Relaxed structures from a DFT study of Fe on Hf's site in HfO2 (P21/c)

They can include metastable forms, forms that only their symmetry keeps from distorting, and reference structures, such as a clean host or a free molecule. Many lattices were held, and may come from another functional. Learned potentials proposed many of the starting structures, and made any amorphous part.

A supercell with the defect (1 Fe, 47 Hf and 96 O atoms, charge -1, net moment 5 μB), relaxed in HSE06:
144
Lattice="-4.2489 10.3633 -5.2169 4.2489 10.3633 5.2169 11.0918 -5.1816 -5.2374" pbc="T T T"
Hf 7.736 5.396 -8.937
O 6.175 6.514 -7.963
O 6.655 3.842 -7.724
O 6.643 9.027 -7.727
O 8.484 0.878 -7.052
O 3.373 6.056 -7.038
O 8.484 6.057 -7.04
O 8.473 11.234 -7.042
Hf 5.087 4.959 -6.764
Hf 5.084 10.149 -6.757
Hf 7.307 2.371 -6.319
Hf 2.19 7.555 -6.31
Hf 7.323 7.565 -6.317
O 9.019 -1.714 -6.035
O 3.901 3.467 -6.023
O 9.019 3.465 -6.032
O -1.2 8.65 -6.011
O 3.907 8.647 -6.029
O 9.03 8.658 -6.03
O 10.854 -3.911 -5.357
O 10.846 1.258 -5.356
O 5.747 6.44 -5.353
O 10.862 11.637 -5.356
O 5.74 1.257 -5.347
O 0.63 6.441 -5.338
O 10.858 6.441 -5.35
O 0.626 11.617 -5.338
O 5.734 11.623 -5.34
O 6.213 3.924 -5.115
O 1.111 9.107 -5.107
O 6.217 9.112 -5.116
O 8.05 1.714 -4.434
O 2.941 6.896 -4.429
O 8.054 6.901 -4.433
O -2.174 12.076 -4.424
O 2.931 12.084 -4.422
O 8.055 12.078 -4.436
Hf 9.767 -2.376 -4.155
Hf 9.768 2.805 -4.152
Hf 9.772 7.998 -4.158
Hf 9.802 13.163 -4.181
Hf 4.642 2.803 -4.146
Hf -0.476 7.992 -4.145
Hf 4.654 7.991 -4.15
Hf -0.466 13.178 -4.132
Hf 4.641 13.184 -4.133
Hf 6.87 0.216 -3.703
Hf 11.992 0.214 -3.707
Hf 1.756 5.399 -3.699
Hf 6.874 5.4 -3.712
Hf 12.003 5.395 -3.698
Hf 1.756 10.578 -3.696
Hf 6.876 10.59 -3.703
Hf 11.992 10.603 -3.742
Hf 6.879 15.754 -3.698
O 8.587 -0.873 -3.421
O 3.473 4.306 -3.414
O 8.586 4.303 -3.422
O -1.634 9.498 -3.4
O 3.474 9.489 -3.417
O 8.585 9.49 -3.42
O 3.46 14.68 -3.402
O 8.591 14.664 -3.421
O 5.309 1.338 -2.735
O 10.416 1.332 -2.738
O 0.198 6.514 -2.728
O 5.313 6.516 -2.745
O 10.427 6.511 -2.742
O 0.193 11.694 -2.725
O 5.306 11.704 -2.731
O 10.426 11.695 -2.743
O 5.31 16.883 -2.733
O 5.788 -1.335 -2.503
O 0.669 3.842 -2.497
O 5.784 3.849 -2.503
O 10.893 3.843 -2.507
O 0.673 9.032 -2.492
O 5.782 9.03 -2.506
O 10.898 9.024 -2.514
O 0.671 14.197 -2.497
O 5.771 14.22 -2.496
O 2.505 0.872 -1.813
O 7.616 0.877 -1.819
O 12.744 6.048 -1.826
O 2.505 6.056 -1.817
O 7.622 6.058 -1.831
O 2.503 11.236 -1.814
O 7.617 11.241 -1.822
O 2.466 16.448 -1.812
Hf 4.209 -0.229 -1.527
Hf -0.898 4.968 -1.532
Hf 4.221 4.965 -1.532
Hf 9.333 4.965 -1.54
Hf -0.894 10.148 -1.523
Hf 4.215 10.14 -1.527
Hf 9.339 10.146 -1.546
Hf -0.86 15.375 -1.528
Hf 4.176 15.354 -1.532
Hf 1.326 2.37 -1.086
Hf 6.434 2.376 -1.088
Hf 11.555 2.37 -1.092
Hf 11.564 7.545 -1.107
Hf 1.331 7.557 -1.082
Hf 6.445 7.557 -1.099
Hf 1.323 12.738 -1.087
Hf 6.431 12.74 -1.088
Fe 1.433 17.935 -1.031
O 3.041 3.467 -0.804
O 8.149 3.472 -0.802
O 13.256 3.468 -0.816
O 3.043 8.645 -0.8
O 8.161 8.649 -0.814
O 3.038 13.827 -0.8
O 4.887 6.447 -0.147
O 9.992 6.435 -0.132
O 4.87 11.614 -0.121
O 0.237 3.929 0.114
O 5.343 3.931 0.109
O 10.458 3.925 0.109
O 0.237 9.108 0.119
O 5.357 9.102 0.107
O 10.467 9.108 0.1
O 0.249 14.294 0.112
O 5.344 14.29 0.113
O 0.224 19.505 0.129
O 2.059 6.9 0.795
O 7.193 6.899 0.777
O 12.297 6.899 0.784
O 2.074 12.077 0.799
O 7.177 12.074 0.792
O 2.081 17.27 0.805
Hf 3.802 7.97 1.105
Hf 8.902 7.988 1.069
Hf 3.788 13.168 1.082
Hf 5.987 5.429 1.534
Hf 6.001 10.553 1.533
O 2.591 4.289 1.812
O 2.616 9.477 1.815
O 7.735 9.493 1.798
O 2.614 14.674 1.802
O 4.367 6.439 2.408
O 4.449 11.688 2.492
O 4.927 8.986 2.728
Hf 3.393 10.105 3.698
